Relaxed structures from a DFT study of an interstitial N2 molecule in amorphous In-Ga-Zn oxide (In:Ga:Zn = 5:1:3)

They can include metastable forms and reference structures, such as a clean host or a free molecule. Learned potentials proposed many of the starting structures, and made any amorphous part.

A periodic cell (Ga8In40N2O96Zn24), relaxed in r2SCAN:
170
Lattice="12.9703 0 0 0 12.9703 0 0 0 12.9703" pbc="T T T"
Ga 4.864 8.333 0.047
O 11.71 9.641 0.038
In 3.693 5.055 0.131
O 7.694 1.011 0.212
O 10.848 3.49 0.245
O 3.387 2.899 0.259
O 3.512 9.525 0.309
O 12.784 12.164 0.544
O 5.474 12.064 0.681
In 6.199 2.876 0.757
Zn 0.839 0.738 0.896
In 9.19 2.293 0.858
O 9.182 11.291 0.887
O 0.968 7.804 0.976
O 5.606 4.949 1.208
O 9.689 8.033 1.205
In 7.413 12.284 1.414
O 0.765 2.62 1.524
In 7.282 6.264 1.537
O 5.813 7.838 1.593
In 11.041 12.202 1.595
O 12.265 5.684 1.715
Zn 12.115 3.7 1.828
O 9.25 5.479 1.818
In 12.759 9.397 1.838
O 10.456 1.123 1.951
O 2.506 0.451 2.169
O 3.037 4.997 2.201
Zn 3.049 9.393 2.19
O 5.11 1.858 2.28
In 2.905 2.713 2.309
O 7.777 3.001 2.315
In 9.203 9.709 2.317
O 1.442 10.406 2.41
In 4.424 12.557 2.366
In 1.238 6.369 2.593
In 10.631 6.845 2.799
O 7.336 10.504 2.848
O 11.1 10.516 2.869
O 2.94 7.607 3.078
O 7.933 0.234 3.234
In 4.72 6.053 3.153
Zn 5.864 9.222 3.152
O 4.344 10.527 3.234
O 12.419 7.905 3.36
In 1.351 12.137 3.42
O 11.066 3.423 3.503
O 12.39 12.861 3.483
In 8.951 4.334 3.605
O 6.98 5.742 3.603
Zn 11.059 1.503 3.764
In 6.716 1.849 3.8
O 9.166 8.233 3.778
O 0.876 4.861 4.021
O 5.264 12.939 4.255
O 2.981 2.789 4.38
O 5.324 7.828 4.443
O 10.234 5.767 4.641
Zn 12.02 4.71 4.681
In 7.755 11.764 4.668
N 0.793 1.64 5.029
O 8.277 2.997 4.989
In 11.537 11.686 5.038
Ga 2.328 4.408 5.06
O 3.809 5.544 5.065
In 3.204 7.822 5.145
Ga 12.751 8.479 5.118
O 0.193 10.287 5.118
O 2.616 12.315 5.056
Zn 6.957 6.961 5.164
Ga 9.482 8.942 5.415
O 9.618 10.814 5.431
In 4.595 11.148 5.351
In 3.877 1.198 5.46
N 0.143 2.396 5.485
O 10.771 0.746 5.555
O 1.13 7.373 5.591
O 6.561 10.386 5.617
O 5.753 2.267 5.655
O 11.108 8.309 6.043
O 3.154 9.773 6.059
O 8.119 0.068 6.348
Zn 9.312 1.915 6.294
Zn 6.957 3.783 6.269
O 8.106 8.101 6.397
O 12.209 5.299 6.538
In 1.565 11.222 6.547
O 6.528 5.614 6.642
In 10.497 6.429 6.812
O 1.872 4.429 6.876
O 12.693 12.145 6.938
O 5.008 12.553 6.966
O 2.851 1.227 7.207
O 3.335 7.214 7.167
Ga 7.08 9.538 7.196
In 6.523 1 7.287
In 4.494 5.566 7.311
Zn 11.783 0.999 7.373
Zn 9.272 11.922 7.393
O 7.838 2.596 7.573
In 1.281 6.438 7.572
O 10.631 2.702 7.74
Zn 2.591 2.942 7.978
O 4.483 3.66 8.006
In 12.412 3.812 7.965
O 9.246 5.39 8.054
In 3.357 9.101 8.104
O 5.531 9.413 8.079
O 8.53 10.319 8.09
O 0.394 2.023 8.194
O 1.178 8.53 8.201
O 2.681 11.278 8.367
O 10.598 12.721 8.53
In 7.364 6.151 8.573
In 3.873 0.121 8.688
Zn 12.247 11.556 8.721
O 11.001 7.564 8.852
In 9.032 3.386 9.099
O 12.794 5.493 9.138
O 5.369 6.681 9.097
O 5.813 1.111 9.271
In 9.646 9.08 9.318
O 2.491 5.636 9.405
O 7.831 7.934 9.544
O 7.158 4.32 9.736
In 5.246 3.165 9.839
In 12.914 8.479 9.815
Zn 5.583 8.613 9.827
O 11.547 10.087 9.77
O 3.056 1.831 9.863
Zn 10.994 6.004 9.948
O 0.578 12.191 10.111
Ga 10.32 0.475 10.233
In 0.809 1.387 10.164
O 8.823 1.527 10.227
O 3.612 9.136 10.159
Zn 3.994 6.297 10.398
In 2.429 10.901 10.473
O 10.194 4.398 10.612
Ga 1.133 5.307 10.601
O 11.735 1.489 10.667
O 0.482 3.511 10.882
O 3.993 12.222 10.956
In 7.104 0.772 11.093
O 0.632 7.083 11.171
O 4.856 4.682 11.289
O 7.185 11.707 11.287
Zn 11.567 3.208 11.406
O 0.994 9.755 11.358
Zn 7.67 8.103 11.504
O 9.288 9.209 11.46
O 10.448 12.125 11.487
Zn 6.782 4.942 11.566
In 12.365 11.206 11.675
O 5.569 2.04 11.785
O 6.008 9.098 11.757
In 3.633 1.214 11.861
Zn 5.426 11.093 11.911
Zn 8.891 11.106 11.881
O 10.966 6.675 11.987
O 1.589 1.124 12.128
O 3.785 7.023 12.256
Zn 2.064 8.322 12.336
O 7.775 6.427 12.411
O 1.613 5.14 12.521
O 7.944 3.72 12.639
In 9.591 5.146 12.631
Ga 10.499 8.367 12.579
Zn 1.353 3.189 12.673
Zn 12.9 6.417 12.926

A periodic cell (Ga8In40N2O96Zn24), relaxed in HSE06:
170
Lattice="12.9703 0 0 0 12.9703 0 0 0 12.9703" pbc="T T T"
Ga 4.846 8.304 0.047
O 11.74 9.636 0.042
In 3.729 5.032 0.076
O 7.695 0.979 0.209
O 3.389 2.894 0.24
O 10.869 3.484 0.259
O 3.495 9.485 0.328
O 12.771 12.203 0.522
In 6.268 2.779 0.712
O 5.52 12.009 0.728
In 9.226 2.251 0.814
O 5.737 4.831 0.85
Zn 0.89 0.739 0.871
O 9.18 11.268 0.898
O 0.96 7.801 0.984
O 9.762 8.04 1.231
In 7.439 12.268 1.442
O 0.815 2.629 1.52
In 7.219 6.17 1.549
O 5.728 7.766 1.62
In 11.053 12.17 1.585
O 12.277 5.683 1.734
Zn 12.165 3.701 1.808
O 9.215 5.473 1.854
In 12.743 9.372 1.865
O 10.403 1.057 1.966
O 2.52 0.45 2.171
O 3.156 5.066 2.162
Zn 3.021 9.426 2.201
O 5.139 1.864 2.253
In 2.948 2.737 2.283
O 7.833 2.971 2.301
In 9.213 9.687 2.33
In 4.432 12.571 2.348
O 1.4 10.421 2.419
In 1.246 6.382 2.577
In 10.621 6.835 2.808
O 7.364 10.482 2.877
O 11.098 10.503 2.856
O 2.871 7.656 3.145
In 4.645 6.213 3.21
Zn 5.845 9.252 3.159
O 4.326 10.558 3.235
O 7.867 0.216 3.268
O 12.411 7.89 3.381
In 1.362 12.15 3.416
O 11.144 3.369 3.494
O 12.394 12.823 3.5
In 9.116 4.205 3.558
O 6.738 5.778 3.556
Zn 11.093 1.448 3.752
In 6.72 1.877 3.782
O 9.172 8.213 3.784
O 0.918 4.89 3.999
O 5.182 0.008 4.243
O 3.004 2.839 4.341
O 5.26 7.933 4.51
O 10.257 5.717 4.607
Zn 12.068 4.713 4.667
In 7.79 11.756 4.696
N 0.806 1.651 4.999
O 8.301 3.013 4.98
Ga 2.339 4.434 5.072
O 3.778 5.607 5.104
Ga 12.716 8.45 5.145
In 11.543 11.674 5.065
O 2.568 12.32 5.076
Zn 6.882 6.977 5.155
In 3.14 7.873 5.205
O 0.156 10.25 5.159
In 4.57 11.189 5.342
In 3.872 1.242 5.423
Ga 9.459 8.923 5.421
O 9.628 10.795 5.421
N 0.178 2.399 5.481
O 10.772 0.732 5.559
O 5.773 2.28 5.625
O 6.536 10.46 5.644
O 1.097 7.371 5.664
O 11.066 8.253 6.05
O 3.147 9.813 6.092
Zn 6.977 3.804 6.25
Zn 9.309 1.922 6.314
O 8.124 0.07 6.377
O 8.045 8.134 6.364
O 12.175 5.238 6.532
O 6.538 5.632 6.642
In 1.541 11.212 6.551
In 10.5 6.38 6.812
O 1.862 4.444 6.876
O 4.991 12.59 6.95
O 12.678 12.113 6.952
O 2.873 1.31 7.16
O 3.341 7.253 7.204
Ga 7.062 9.562 7.189
In 6.512 1.017 7.258
In 4.519 5.619 7.287
Zn 11.763 0.985 7.376
Zn 9.249 11.919 7.442
O 7.809 2.618 7.585
In 1.311 6.445 7.625
O 10.605 2.706 7.759
Zn 2.638 2.999 7.992
O 4.511 3.726 8.002
In 12.403 3.792 7.97
O 9.216 5.39 8.027
In 3.372 9.142 8.129
O 5.535 9.447 8.102
O 8.543 10.287 8.089
O 0.344 1.997 8.197
O 1.2 8.541 8.239
O 2.66 11.326 8.371
O 10.593 12.719 8.548
In 3.838 0.161 8.632
In 7.364 6.151 8.597
Zn 12.232 11.553 8.745
O 11.002 7.558 8.869
In 9.026 3.395 9.111
O 12.794 5.474 9.121
O 5.38 6.708 9.08
O 5.793 1.131 9.238
In 9.642 9.053 9.333
O 2.463 5.647 9.399
O 7.84 7.918 9.572
O 2.996 1.8 9.812
In 5.351 3.19 9.779
O 7.192 4.353 9.791
In 12.92 8.497 9.822
Zn 5.598 8.633 9.841
O 11.538 10.07 9.781
Zn 11.03 6.014 9.982
O 0.559 12.192 10.13
Ga 10.316 0.474 10.247
In 0.781 1.382 10.159
O 8.809 1.507 10.211
O 3.634 9.203 10.166
Zn 4.001 6.271 10.357
In 2.43 10.938 10.475
O 10.205 4.403 10.605
Ga 1.124 5.309 10.603
O 11.723 1.486 10.693
O 0.478 3.516 10.88
O 3.985 12.238 10.996
In 7.1 0.745 11.066
O 4.807 4.64 11.191
O 0.602 7.08 11.163
O 1.007 9.769 11.343
O 7.186 11.697 11.268
Zn 11.564 3.217 11.401
Zn 7.68 8.073 11.533
O 9.298 9.188 11.476
O 10.446 12.111 11.485
O 5.585 2.017 11.748
Zn 6.721 4.905 11.688
In 12.367 11.201 11.684
In 3.632 1.257 11.786
O 6.015 9.076 11.791
Zn 5.429 11.098 11.923
Zn 8.89 11.09 11.888
O 10.964 6.658 12.019
O 1.603 1.142 12.1
O 3.795 7.002 12.219
Zn 2.055 8.328 12.335
O 1.627 5.144 12.511
O 7.797 6.408 12.454
O 8.039 3.647 12.596
In 9.586 5.129 12.641
Ga 10.522 8.364 12.589
Zn 1.374 3.192 12.656
Zn 12.901 6.409 12.931
